Relaxed point defects in Ti2TaC2 (C2/c)

Each is one defect in a periodic cell, named by the atoms that it adds and removes. Nearby atoms may have rearranged, and its site needn't be the most stable one. Unless it was free, the lattice is the bulk crystal's, which may come from another functional.

One interstitial Co atom (C28CoTa14Ti28), relaxed in r2SCAN with the lattice free:
71
Lattice="-6.2477 -4.6612 -5.0982 -6.2532 4.6587 -5.0891 -0.1666 -0.0148 -15.2825" pbc="T T T"
Ta -11.313 0.657 -21.633
Ti -8.611 2.297 -21.635
Ti -8.67 -0.512 -21.531
C -10.395 -0.781 -20.346
C -7.709 0.848 -20.301
Ti -6.825 -4.056 -19.096
Ti -9.478 -2.32 -19.095
Ta -6.828 -0.629 -19.084
Ti -9.498 0.65 -19.055
Ti -6.794 2.335 -19.058
C -8.603 -0.807 -17.811
C -3.304 -0.84 -17.826
C -11.245 0.774 -17.836
C -5.904 0.783 -17.805
C -5.926 3.853 -17.789
Ti -7.704 -2.363 -16.551
Ti -10.353 -0.665 -16.554
Ti -4.969 2.295 -16.57
Ti -5.059 -0.682 -16.541
Ta -2.414 0.507 -16.484
Ta -7.698 0.629 -16.543
C -6.821 -3.877 -15.27
C -6.797 -0.806 -15.28
C -9.478 0.785 -15.281
C -1.443 -0.868 -15.218
C -4.157 0.758 -15.243
Ti -5.936 -2.323 -13.983
Ta -3.245 -0.671 -13.968
Ta -8.569 -0.649 -14.017
Ti -11.215 0.616 -14.019
Ti -5.904 0.629 -14.01
Ti -8.585 2.336 -14.013
Ta -5.912 4.005 -14.012
C -7.664 0.797 -12.76
C -10.338 -0.803 -12.728
C -5.018 -0.804 -12.724
C -2.333 0.783 -12.732
Ta -6.754 -4.081 -11.508
Ti -1.447 -0.655 -11.451
Ti -6.756 -0.613 -11.502
Ta -9.426 0.635 -11.471
Ta -4.105 0.633 -11.457
Ti -6.777 2.292 -11.452
Ti -4.169 -2.362 -11.423
C -8.502 -0.795 -10.261
C -3.209 -0.81 -10.2
C -11.175 0.786 -10.179
C -5.874 0.799 -10.189
C -5.857 3.832 -10.202
Ti -7.33 -2.341 -9.337
Ta -10.224 -0.65 -8.872
Ta -4.967 -0.641 -8.92
Ti -7.611 0.621 -8.91
Ti -2.319 0.626 -8.924
Ti -4.981 2.339 -8.914
C -6.758 -3.832 -7.68
C -1.439 -0.834 -7.654
Co -8.382 -2.202 -7.562
C -6.779 -0.842 -7.641
C -9.371 0.84 -7.635
C -4.061 0.785 -7.648
Ti -5.839 -2.357 -6.368
Ti -3.174 -0.661 -6.38
Ta -5.823 0.623 -6.367
Ti -3.151 2.301 -6.429
Ti -5.826 4.021 -6.356
C -4.911 -0.799 -5.098
C -2.276 0.764 -5.148
Ti -4.027 -2.313 -3.83
Ta -1.363 -0.646 -3.823
Ti -3.982 0.659 -3.801
